Relaxed surfaces of TmFePd6 (P4/mmm)

Miller indices refer to the conventional cell with roughly a = 4.0 Å, c = 15.8 Å. A slab's termination, or an adsorbate's site, needn't be the most stable one. Unless it was free, the lattice is the bulk crystal's, which may come from another functional.

A (114) slab (10 Fe, 60 Pd and 10 Tm atoms, net moment 43.4 μB), relaxed in r2SCAN:
80
Lattice="5.6283 0 0 0 19.2888 0 0 0 24.7107" pbc="T T F"
Pd 1.43 8.486 7.741
Pd 4.199 8.486 7.741
Tm 0 11.002 7.684
Pd 2.814 11.022 7.69
Pd 1.411 13.528 7.702
Pd 4.218 13.528 7.702
Tm 2.814 16.032 7.736
Pd 0 6.149 7.849
Pd 0 16.052 7.762
Pd 2.814 1.524 7.94
Pd 1.379 3.849 7.921
Pd 4.249 3.849 7.921
Pd 1.402 18.538 7.896
Pd 4.226 18.538 7.896
Fe 2.814 6.151 8.037
Fe 0 1.545 8.111
Fe 0 4.58 10.048
Pd 0 9.4 10.004
Tm 2.814 9.397 10.007
Pd 1.4 11.876 9.982
Pd 4.228 11.876 9.982
Tm 0 14.363 10.004
Pd 2.814 14.387 10.012
Fe 2.814 19.198 10.048
Pd 2.814 4.566 10.128
Pd 1.396 6.884 10.067
Pd 4.233 6.884 10.067
Pd 1.419 16.871 10.092
Pd 4.209 16.871 10.092
Pd 0 19.187 10.149
Pd 1.413 2.248 10.179
Pd 4.215 2.248 10.179
Pd 1.405 5.263 12.338
Pd 4.223 5.263 12.338
Pd 0 12.736 12.333
Tm 2.814 12.722 12.316
Fe 0 17.544 12.313
Pd 2.814 17.57 12.31
Pd 1.407 0.612 12.355
Pd 4.221 0.612 12.355
Pd 0 2.942 12.401
Fe 2.814 2.968 12.397
Tm 0 7.79 12.395
Pd 2.814 7.777 12.378
Pd 1.407 10.256 12.355
Pd 4.221 10.256 12.355
Pd 1.409 15.249 12.373
Pd 4.219 15.249 12.373
Pd 1.401 18.264 14.532
Pd 4.227 18.264 14.532
Pd 2.814 1.326 14.562
Pd 1.395 3.641 14.619
Pd 4.233 3.641 14.619
Pd 1.419 13.628 14.644
Pd 4.21 13.628 14.644
Pd 0 15.946 14.583
Fe 0 1.314 14.663
Pd 0 6.125 14.699
Tm 2.814 6.149 14.707
Pd 1.414 8.636 14.728
Pd 4.214 8.636 14.728
Tm 0 11.115 14.704
Pd 2.814 11.112 14.706
Fe 2.814 15.933 14.662
Fe 2.814 18.967 16.6
Fe 0 14.361 16.674
Pd 1.412 1.975 16.815
Pd 4.216 1.975 16.815
Pd 1.435 16.663 16.79
Pd 4.193 16.663 16.79
Pd 0 18.988 16.771
Pd 2.814 4.46 16.949
Pd 2.814 14.363 16.862
Tm 0 4.48 16.975
Pd 1.404 6.984 17.009
Pd 4.225 6.984 17.009
Pd 0 9.49 17.021
Tm 2.814 9.511 17.027
Pd 1.384 12.026 16.97
Pd 4.244 12.026 16.97

A (113) slab (10 Fe, 60 Pd and 10 Tm atoms, net moment 43.9 μB), relaxed in r2SCAN with the first 30 atoms held:
80
Lattice="5.6283 0 0 2.8142 17.7938 0 0 0 27.3194" pbc="T T F"
Fe 2.814 7.199 11.521
Pd 5.628 7.185 11.513
Pd 1.407 4.891 11.876
Pd 4.221 4.891 11.876
Pd 2.814 2.598 12.238
Fe 5.628 2.584 12.23
Pd 1.407 0.312 12.604
Pd 4.221 0.312 12.604
Tm 5.628 15.589 12.846
Pd 2.814 15.613 12.859
Pd 4.221 13.121 13.114
Pd 7.035 13.121 13.114
Pd 5.628 10.628 13.369
Tm 2.814 10.653 13.382
Pd 1.407 8.135 13.624
Pd 4.221 8.135 13.624
Pd 2.814 5.85 13.991
Fe 5.628 5.864 13.998
Pd 1.407 3.556 14.353
Pd 4.221 3.556 14.353
Fe 2.814 1.249 14.707
Pd 5.628 1.262 14.715
Pd 4.221 16.771 15.082
Pd 7.035 16.771 15.082
Tm 2.814 14.253 15.323
Pd 5.628 14.278 15.336
Pd 4.221 11.785 15.591
Pd 7.035 11.785 15.591
Pd 2.814 9.293 15.846
Tm 5.628 9.317 15.86
Pd 1.442 2.969 7.77
Pd 4.186 2.969 7.77
Tm 2.814 0.539 7.896
Pd 5.628 0.525 7.908
Pd 4.225 15.829 8.15
Pd 7.032 15.829 8.15
Tm 2.814 13.335 8.401
Pd 5.628 13.345 8.41
Pd 4.241 10.816 8.72
Pd 7.016 10.816 8.72
Pd 2.814 8.484 9.091
Fe 5.628 8.505 9.256
Pd 1.444 6.198 9.425
Pd 4.184 6.198 9.425
Fe 2.814 3.903 9.79
Pd 5.628 3.918 9.827
Pd 1.412 1.626 10.135
Pd 4.217 1.626 10.135
Tm 2.814 16.924 10.338
Pd 5.628 16.951 10.358
Pd 4.215 14.462 10.604
Pd 7.042 14.462 10.604
Pd 2.814 11.996 10.862
Tm 5.628 11.993 10.869
Pd 4.213 9.487 11.186
Pd 7.044 9.487 11.186
Pd 1.422 6.83 16.107
Pd 4.206 6.83 16.107
Pd 5.628 4.556 16.433
Fe 2.814 4.557 16.541
Pd 1.422 2.247 16.778
Pd 4.206 2.247 16.778
Fe 2.814 17.723 17.233
Pd 5.628 17.731 17.166
Pd 4.234 15.362 17.58
Pd 7.023 15.362 17.58
Pd 2.814 12.906 17.791
Tm 5.628 12.916 17.822
Pd 4.217 10.427 18.05
Pd 7.04 10.427 18.05
Pd 5.628 7.963 18.314
Tm 2.814 7.981 18.351
Pd 1.403 5.522 18.558
Pd 4.226 5.522 18.558
Fe 5.628 3.251 18.71
Pd 2.814 3.279 18.892
Pd 1.372 0.998 19.241
Pd 4.256 0.998 19.241
Fe 5.628 16.611 19.363
Pd 2.814 16.502 19.531

A (001) slab (2 Fe, 12 Pd and 2 Tm atoms, net moment 9.3 μB), relaxed in r2SCAN with the first 6 atoms held:
16
Lattice="3.9798 0 0 0 3.9798 0 0 0 28.8895" pbc="T T F"
Fe 0 0 13.198
Pd 1.99 1.99 13.182
Pd 1.99 0 15.02
Pd 0 1.99 15.02
Tm 0 0 17.121
Pd 1.99 1.99 17.094
Pd 1.99 0 7.701
Pd 0 1.99 7.701
Fe 0 0 9.422
Pd 1.99 1.99 9.491
Pd 1.99 0 11.338
Pd 0 1.99 11.338
Pd 1.99 0 19.187
Pd 0 1.99 19.187
Pd 1.99 1.99 21.143
Tm 0 0 21.189

A (100) slab (6 Fe, 36 Pd and 6 Tm atoms, net moment 26.6 μB), relaxed in r2SCAN with the first 16 atoms held:
48
Lattice="3.9798 0 0 0 15.6635 0 0 0 25.2496" pbc="T T F"
Pd 1.99 0 11.63
Tm 0 2.045 11.63
Pd 1.99 4.147 11.63
Fe 0 5.969 11.63
Pd 1.99 7.832 11.63
Fe 0 9.695 11.63
Pd 1.99 11.517 11.63
Tm 0 13.618 11.63
Pd 0 0 13.62
Pd 1.99 2.073 13.62
Pd 0 4.147 13.62
Pd 1.99 5.984 13.62
Pd 0 7.832 13.62
Pd 1.99 9.679 13.62
Pd 0 11.517 13.62
Pd 1.99 13.591 13.62
Tm 0 2.105 7.602
Tm 0 13.559 7.602
Pd 1.99 0 7.653
Pd 1.99 4.176 7.651
Pd 1.99 7.832 7.683
Pd 1.99 11.487 7.651
Fe 0 6.024 7.901
Fe 0 9.639 7.901
Pd 0 0 9.554
Pd 1.99 2.059 9.554
Pd 0 4.085 9.616
Pd 0 11.578 9.616
Pd 1.99 13.605 9.554
Pd 1.99 5.974 9.654
Pd 0 7.832 9.691
Pd 1.99 9.69 9.654
Pd 1.99 0 15.643
Pd 1.99 4.113 15.596
Fe 0 5.937 15.645
Pd 1.99 7.832 15.568
Fe 0 9.726 15.645
Pd 1.99 11.551 15.596
Tm 0 2.023 15.661
Tm 0 13.641 15.661
Pd 0 7.832 17.426
Pd 0 4.112 17.522
Pd 1.99 5.983 17.501
Pd 1.99 9.68 17.501
Pd 0 11.551 17.522
Pd 0 0 17.622
Pd 1.99 2.073 17.596
Pd 1.99 13.591 17.596
